Relaxed structures: TaIr3

In TaIr3, one Ta atom in 12 (site 1 of 2) was replaced by Zr or Nb. All runs used one cell of 48 atoms, in which the atoms and the lattice relaxed.

TaIr3 (R-3m), relaxed in r2SCAN+SOC:
{"group": "R-3m", "cell": {"a": 5.532, "c": 20.111}, "sites": [["Ir", "9e", 0, 0.5, 0], ["Ir", "18h", 0.0058, 0.5029, 0.2226], ["Ta", "3a", 0, 0, 0], ["Ta", "6c", 0, 0, 0.2192]]}

TaIr3 (R-3m), relaxed in HSE06:
{"group": "R-3m", "cell": {"a": 5.512, "c": 20.043}, "sites": [["Ir", "9e", 0, 0.5, 0], ["Ir", "18h", 0.0063, 0.5032, 0.2227], ["Ta", "3a", 0, 0, 0], ["Ta", "6c", 0, 0, 0.2192]]}

Zr substituting for Ta (site 1 of 2) in TaIr3 (R-3m), 1 in 12, relaxed in r2SCAN:
{"group": "R-3m", "cell": {"a": 11.078, "c": 20.151}, "sites": [["Ir", "18f", 0, 0.2529, 0], ["Ir", "18h", 0.0818, 0.1636, 0.4441], ["Ir", "18h", 0.0831, 0.1662, 0.6667], ["Ir", "18h", 0.0857, 0.1714, 0.8883], ["Ir", "36i", 0.0026, 0.2513, 0.7774], ["Ta", "6c", 0, 0, 0.2186], ["Ta", "9e", 0, 0.5, 0], ["Ta", "18h", 0.0008, 0.5004, 0.7805], ["Zr", "3a", 0, 0, 0]]}

Zr substituting for Ta (site 1 of 2) in TaIr3 (R-3m), 1 in 12, relaxed in PBEsol:
{"group": "R-3m", "cell": {"a": 11.033, "c": 20.071}, "sites": [["Ir", "18f", 0, 0.2527, 0], ["Ir", "18h", 0.0818, 0.1636, 0.4442], ["Ir", "18h", 0.0831, 0.1663, 0.6667], ["Ir", "18h", 0.0856, 0.1713, 0.8883], ["Ir", "36i", 0.0027, 0.2513, 0.7774], ["Ta", "6c", 0, 0, 0.2189], ["Ta", "9e", 0, 0.5, 0], ["Ta", "18h", 0.0007, 0.5004, 0.7804], ["Zr", "3a", 0, 0, 0]]}

Zr substituting for Ta (site 1 of 2) in TaIr3 (R-3m), 1 in 12, relaxed in HSE06:
{"group": "R-3m", "cell": {"a": 11.037, "c": 20.071}, "sites": [["Ir", "18f", 0, 0.2527, 0], ["Ir", "18h", 0.0817, 0.1634, 0.444], ["Ir", "18h", 0.0831, 0.1663, 0.6667], ["Ir", "18h", 0.0857, 0.1715, 0.8884], ["Ir", "36i", 0.0028, 0.2514, 0.7774], ["Ta", "6c", 0, 0, 0.2187], ["Ta", "9e", 0, 0.5, 0], ["Ta", "18h", 0.0008, 0.5004, 0.7804], ["Zr", "3a", 0, 0, 0]]}

Nb substituting for Ta (site 1 of 2) in TaIr3 (R-3m), 1 in 12, relaxed in r2SCAN:
{"group": "R-3m", "cell": {"a": 11.066, "c": 20.119}, "sites": [["Ir", "18f", 0, 0.25, 0], ["Ir", "18h", 0.0818, 0.1636, 0.4441], ["Ir", "18h", 0.0833, 0.1666, 0.6667], ["Ir", "18h", 0.0849, 0.1698, 0.8892], ["Ir", "36i", 0.003, 0.2515, 0.7774], ["Nb", "3a", 0, 0, 0], ["Ta", "6c", 0, 0, 0.2191], ["Ta", "9e", 0, 0.5, 0], ["Ta", "18h", 0.0001, 0.5, 0.7808]]}

Nb substituting for Ta (site 1 of 2) in TaIr3 (R-3m), 1 in 12, relaxed in PBEsol:
{"group": "R-3m", "cell": {"a": 11.022, "c": 20.04}, "sites": [["Ir", "18f", 0, 0.2499, 0], ["Ir", "18h", 0.0818, 0.1636, 0.4441], ["Ir", "18h", 0.0833, 0.1667, 0.6667], ["Ir", "18h", 0.0849, 0.1697, 0.8892], ["Ir", "36i", 0.003, 0.2515, 0.7774], ["Nb", "3a", 0, 0, 0], ["Ta", "6c", 0, 0, 0.2193], ["Ta", "9e", 0, 0.5, 0], ["Ta", "18h", 0.0001, 0.5, 0.7807]]}

Nb substituting for Ta (site 1 of 2) in TaIr3 (R-3m), 1 in 12, relaxed in r2SCAN+SOC:
{"group": "R-3m", "cell": {"a": 11.065, "c": 20.112}, "sites": [["Ir", "18f", 0, 0.25, 0], ["Ir", "18h", 0.0819, 0.1637, 0.4441], ["Ir", "18h", 0.0833, 0.1666, 0.6667], ["Ir", "18h", 0.0848, 0.1697, 0.8892], ["Ir", "36i", 0.0029, 0.2515, 0.7774], ["Nb", "3a", 0, 0, 0], ["Ta", "6c", 0, 0, 0.2192], ["Ta", "9e", 0, 0.5, 0], ["Ta", "18h", 0.0001, 0.5, 0.7808]]}

Nb substituting for Ta (site 1 of 2) in TaIr3 (R-3m), 1 in 12, relaxed in HSE06:
{"group": "R-3m", "cell": {"a": 11.024, "c": 20.041}, "sites": [["Ir", "18f", 0, 0.2498, 0], ["Ir", "18h", 0.0818, 0.1635, 0.444], ["Ir", "18h", 0.0833, 0.1667, 0.6667], ["Ir", "18h", 0.0849, 0.1698, 0.8893], ["Ir", "36i", 0.0032, 0.2516, 0.7773], ["Nb", "3a", 0, 0, 0], ["Ta", "6c", 0, 0, 0.2192], ["Ta", "9e", 0, 0.5, 0], ["Ta", "18h", 0.0001, 0.5, 0.7807]]}
